Relaxed crystal structures

B6N5 (C2/m), relaxed in r2SCAN:
{"group": "C2/m", "cell": {"a": 46.551, "b": 2.489, "c": 3.8, "beta": 103.92}, "sites": [["B", "4i", 0.0175, 0, -0.3606], ["N", "4i", 0.5326, 0, -0.24], ["B", "4i", 0.562, 0, -0.0016], ["N", "4i", 0.0768, 0, 0.1176], ["B", "4i", 0.106, 0, 0.3568], ["N", "4i", 0.6207, 0, 0.4764], ["B", "4i", 0.65, 0, -0.2847], ["N", "4i", 0.1647, 0, -0.165], ["B", "4i", 0.194, 0, 0.0715], ["N", "4i", 0.7089, 0, 0.1918], ["B", "4i", 0.7382, 0, 0.4143]]}

B11N10 (P2/m), no spin, relaxed in r2SCAN:
{"group": "P2/m", "cell": {"a": 23.3, "b": 5.009, "c": 3.731, "beta": 112.56}, "sites": [["B", "2m", 0.037, 0, 0.0029], ["B", "2n", 0.037, 0.5, 0.0029], ["N", "4o", 0.0689, 0.25, 0.0052], ["B", "4o", 0.1311, 0.2499, 0.005], ["N", "2m", 0.1621, 0, 0.005], ["N", "2n", 0.162, 0.5, 0.0051], ["B", "2m", 0.224, 0, 0.0027], ["B", "2n", 0.2238, 0.5, 0.0028], ["N", "4o", 0.2548, 0.2505, 0.0021], ["B", "4o", 0.3166, 0.2513, -0.0006], ["N", "2m", 0.3469, 0, -0.0014], ["N", "2n", 0.3481, 0.5, -0.0014], ["B", "2m", 0.4081, 0, -0.0028], ["B", "2n", 0.4106, 0.5, -0.0026], ["N", "4o", 0.4406, 0.2504, -0.0029], ["B", "2j", 0.5, 0.1647, 0]]}

B7N5 (C2/m), relaxed in r2SCAN:
{"group": "C2/m", "cell": {"a": 26.556, "b": 15.524, "c": 3.768, "beta": 114.23}, "sites": [["B", "8j", 0.0322, 0.0803, -0.313], ["B", "8j", 0.0319, 0.2408, -0.3094], ["B", "8j", 0.0313, 0.4023, -0.2941], ["B", "4i", 0.1143, 0, 0.1653], ["B", "8j", 0.1138, 0.1607, 0.1721], ["B", "8j", 0.1125, 0.3226, 0.1938], ["B", "8j", 0.1951, 0.0805, -0.3557], ["B", "8j", 0.1939, 0.2424, -0.3352], ["B", "4i", 0.2762, 0, 0.118], ["B", "8j", 0.2755, 0.1622, 0.1325], ["B", "8j", 0.357, 0.082, -0.3988], ["B", "4i", 0.4377, 0, 0.0822], ["N", "4i", 0.0601, 0, -0.1527], ["N", "8j", 0.0598, 0.1605, -0.1488], ["N", "8j", 0.0591, 0.3212, -0.1368], ["N", "8j", 0.1413, 0.0804, 0.3251], ["N", "8j", 0.14, 0.2413, 0.3414], ["N", "4i", 0.2224, 0, -0.2009], ["N", "8j", 0.2215, 0.1611, -0.1891], ["N", "8j", 0.303, 0.0808, 0.2794], ["N", "4i", 0.3842, 0, -0.2487]]}

B6N5 (P21/c), relaxed in r2SCAN:
{"group": "P2_1/c", "cell": {"a": 3.581, "b": 27.95, "c": 4.386, "beta": 111.47}, "sites": [["B", "4e", 0.0048, 0.0037, -0.184], ["B", "4e", -0.0705, 0.0495, 0.3462], ["B", "4e", -0.1052, 0.0941, -0.1621], ["B", "4e", -0.1341, 0.1384, 0.3283], ["B", "4e", -0.1506, 0.1831, -0.176], ["B", "4e", -0.1583, 0.2277, 0.3218], ["N", "4e", -0.0632, 0.0504, -0.3257], ["N", "4e", -0.1107, 0.0939, 0.1667], ["N", "4e", -0.136, 0.1385, -0.3394], ["N", "4e", -0.1521, 0.1831, 0.1559], ["N", "4e", -0.1602, 0.2277, -0.3464]]}

B13N11 (C2/m), relaxed in r2SCAN:
{"group": "C2/m", "cell": {"a": 48.896, "b": 5.056, "c": 3.764, "beta": 99.86}, "sites": [["B", "4i", 0.0165, 0, -0.376], ["B", "4i", 0.5165, 0, -0.376], ["N", "8j", 0.0305, 0.25, -0.2698], ["B", "8j", 0.0582, 0.25, -0.0564], ["N", "4i", 0.0719, 0, 0.0492], ["N", "4i", 0.5718, 0, 0.0492], ["B", "4i", 0.0994, 0, 0.2645], ["B", "4i", 0.5993, 0, 0.2646], ["N", "8j", 0.1129, 0.2503, 0.371], ["B", "8j", 0.1403, 0.2504, -0.412], ["N", "4i", 0.1539, 0, -0.3087], ["N", "4i", 0.654, 0, -0.3002], ["B", "4i", 0.1812, 0, -0.0917], ["B", "4i", 0.6812, 0, -0.0761], ["N", "8j", 0.1947, 0.2475, 0.025], ["B", "8j", 0.2222, 0.2387, 0.242], ["N", "4i", 0.2378, 0, 0.2882], ["B", "4i", 0.737, 0, 0.447]]}

MgB10N10 (P3m1), relaxed in r2SCAN:
{"group": "P3m1", "cell": {"a": 2.579, "c": 22.613}, "sites": [["Mg", "1a", 0, 0, 0.0046], ["N", "1b", "1/3", "2/3", 0.0666], ["B", "1c", "2/3", "1/3", 0.0957], ["B", "1c", "2/3", "1/3", 0.1728], ["N", "1a", 0, 0, 0.1966], ["B", "1a", 0, 0, 0.2647], ["N", "1b", "1/3", "2/3", 0.2884], ["B", "1b", "1/3", "2/3", 0.3565], ["N", "1c", "2/3", "1/3", 0.3803], ["B", "1c", "2/3", "1/3", 0.4483], ["N", "1a", 0, 0, 0.4721], ["B", "1a", 0, 0, 0.5402], ["N", "1b", "1/3", "2/3", 0.5639], ["B", "1b", "1/3", "2/3", 0.632], ["N", "1c", "2/3", "1/3", 0.6558], ["B", "1c", "2/3", "1/3", 0.7238], ["N", "1a", 0, 0, 0.7476], ["B", "1a", 0, 0, 0.8156], ["N", "1b", "1/3", "2/3", 0.8394], ["B", "1b", "1/3", "2/3", 0.9075], ["N", "1c", "2/3", "1/3", 0.9322]]}

MgB16N16 (P3m1), relaxed in r2SCAN:
{"group": "P3m1", "cell": {"a": 2.569, "c": 35.135}, "sites": [["Mg", "1a", 0, 0, 0.0031], ["N", "1b", "1/3", "2/3", 0.0431], ["B", "1c", "2/3", "1/3", 0.0618], ["B", "1c", "2/3", "1/3", 0.1115], ["N", "1a", 0, 0, 0.1267], ["B", "1a", 0, 0, 0.1708], ["N", "1b", "1/3", "2/3", 0.1859], ["B", "1b", "1/3", "2/3", 0.2299], ["N", "1c", "2/3", "1/3", 0.2451], ["B", "1c", "2/3", "1/3", 0.2891], ["N", "1a", 0, 0, 0.3042], ["B", "1a", 0, 0, 0.3483], ["N", "1b", "1/3", "2/3", 0.3634], ["B", "1b", "1/3", "2/3", 0.4075], ["N", "1c", "2/3", "1/3", 0.4226], ["B", "1c", "2/3", "1/3", 0.4666], ["N", "1a", 0, 0, 0.4818], ["B", "1a", 0, 0, 0.5258], ["N", "1b", "1/3", "2/3", 0.5409], ["B", "1b", "1/3", "2/3", 0.585], ["N", "1c", "2/3", "1/3", 0.6001], ["B", "1c", "2/3", "1/3", 0.6442], ["N", "1a", 0, 0, 0.6593], ["B", "1a", 0, 0, 0.7033], ["N", "1b", "1/3", "2/3", 0.7184], ["B", "1b", "1/3", "2/3", 0.7625], ["N", "1c", "2/3", "1/3", 0.7776], ["B", "1c", "2/3", "1/3", 0.8217], ["N", "1a", 0, 0, 0.8368], ["B", "1a", 0, 0, 0.8809], ["N", "1b", "1/3", "2/3", 0.896], ["B", "1b", "1/3", "2/3", 0.9401], ["N", "1c", "2/3", "1/3", 0.9557]]}

MgB16N16 (R3m), relaxed in r2SCAN:
{"group": "R3m", "cell": {"a": 2.568, "c": 105.529}, "sites": [["Mg", "3a", 0, 0, 0.001], ["N", "3a", 0, 0, 0.681], ["B", "3a", 0, 0, 0.3539], ["B", "3a", 0, 0, 0.3704], ["N", "3a", 0, 0, 0.0422], ["B", "3a", 0, 0, 0.0568], ["N", "3a", 0, 0, 0.7285], ["B", "3a", 0, 0, 0.7432], ["N", "3a", 0, 0, 0.4149], ["B", "3a", 0, 0, 0.4296], ["N", "3a", 0, 0, 0.1013], ["B", "3a", 0, 0, 0.1159], ["N", "3a", 0, 0, 0.7876], ["B", "3a", 0, 0, 0.8023], ["N", "3a", 0, 0, 0.474], ["B", "3a", 0, 0, 0.4887], ["N", "3a", 0, 0, 0.1604], ["B", "3a", 0, 0, 0.1751], ["N", "3a", 0, 0, 0.8468], ["B", "3a", 0, 0, 0.8614], ["N", "3a", 0, 0, 0.5331], ["B", "3a", 0, 0, 0.5478], ["N", "3a", 0, 0, 0.2195], ["B", "3a", 0, 0, 0.2342], ["N", "3a", 0, 0, 0.9059], ["B", "3a", 0, 0, 0.9205], ["N", "3a", 0, 0, 0.5922], ["B", "3a", 0, 0, 0.6069], ["N", "3a", 0, 0, 0.2786], ["B", "3a", 0, 0, 0.2934], ["N", "3a", 0, 0, 0.6318], ["B", "3a", 0, 0, 0.6467], ["N", "3a", 0, 0, 0.3186]]}

BeB16N16 (P3m1), relaxed in r2SCAN:
{"group": "P3m1", "cell": {"a": 2.553, "c": 34.677}, "sites": [["Be", "1a", 0, 0, 0.0046], ["N", "1b", "1/3", "2/3", 0.0344], ["B", "1c", "2/3", "1/3", 0.0556], ["B", "1c", "2/3", "1/3", 0.1058], ["N", "1a", 0, 0, 0.1213], ["B", "1a", 0, 0, 0.166], ["N", "1b", "1/3", "2/3", 0.1813], ["B", "1b", "1/3", "2/3", 0.2261], ["N", "1c", "2/3", "1/3", 0.2413], ["B", "1c", "2/3", "1/3", 0.2861], ["N", "1a", 0, 0, 0.3014], ["B", "1a", 0, 0, 0.3461], ["N", "1b", "1/3", "2/3", 0.3614], ["B", "1b", "1/3", "2/3", 0.4061], ["N", "1c", "2/3", "1/3", 0.4214], ["B", "1c", "2/3", "1/3", 0.4662], ["N", "1a", 0, 0, 0.4814], ["B", "1a", 0, 0, 0.5262], ["N", "1b", "1/3", "2/3", 0.5415], ["B", "1b", "1/3", "2/3", 0.5862], ["N", "1c", "2/3", "1/3", 0.6015], ["B", "1c", "2/3", "1/3", 0.6463], ["N", "1a", 0, 0, 0.6615], ["B", "1a", 0, 0, 0.7063], ["N", "1b", "1/3", "2/3", 0.7216], ["B", "1b", "1/3", "2/3", 0.7663], ["N", "1c", "2/3", "1/3", 0.7816], ["B", "1c", "2/3", "1/3", 0.8263], ["N", "1a", 0, 0, 0.8416], ["B", "1a", 0, 0, 0.8864], ["N", "1b", "1/3", "2/3", 0.9016], ["B", "1b", "1/3", "2/3", 0.9464], ["N", "1c", "2/3", "1/3", 0.9624]]}

MgB16N16 (P2/m), relaxed in r2SCAN:
{"group": "P2/m", "cell": {"a": 4.329, "b": 5, "c": 31.698, "beta": 92.34}, "sites": [["Mg", "1a", 0, 0, 0], ["Mg", "1e", 0.5, 0.5, 0], ["B", "2m", 0.2201, 0, 0.1195], ["B", "2n", 0.2197, 0.5, 0.1192], ["B", "4o", 0.7199, 0.2499, 0.1194], ["N", "2m", 0.5534, 0, 0.1197], ["N", "2n", 0.5531, 0.5, 0.1191], ["N", "4o", 0.0533, 0.2499, 0.1194], ["N", "2m", 0.2522, 0, 0.2282], ["N", "2n", 0.2522, 0.5, 0.2282], ["N", "4o", 0.7522, 0.25, 0.2282], ["B", "2m", 0.5855, 0, 0.2282], ["B", "2n", 0.5855, 0.5, 0.2282], ["B", "4o", 0.0855, 0.25, 0.2282], ["B", "2m", 0.2852, 0, 0.3369], ["B", "2n", 0.2852, 0.5, 0.3369], ["B", "4o", 0.7852, 0.25, 0.3369], ["N", "2m", 0.6186, 0, 0.3369], ["N", "2n", 0.6186, 0.5, 0.3369], ["N", "4o", 0.1186, 0.25, 0.3369], ["N", "2m", 0.3176, 0, 0.4456], ["N", "2n", 0.3176, 0.5, 0.4456], ["N", "4o", 0.8176, 0.25, 0.4456], ["B", "2m", 0.651, 0, 0.4456], ["B", "2n", 0.651, 0.5, 0.4456], ["B", "4o", 0.151, 0.25, 0.4456]]}

MgB16N16 (P-6m2), relaxed in r2SCAN:
{"group": "P-6m2", "cell": {"a": 10.001, "c": 7.523}, "sites": [["Mg", "1a", 0, 0, 0], ["B", "1d", "1/3", "2/3", 0.5], ["B", "3k", 0.0834, 0.9166, 0.5], ["B", "3k", 0.5833, 0.4167, 0.5], ["B", "3k", 0.8333, 0.1667, 0.5], ["B", "6m", 0.0833, 0.4167, 0.5], ["N", "1f", "2/3", "1/3", 0.5], ["N", "3k", 0.9167, 0.0833, 0.5], ["N", "3k", 0.4167, 0.5833, 0.5], ["N", "3k", 0.1667, 0.8333, 0.5], ["N", "6m", 0.9167, 0.5833, 0.5]]}
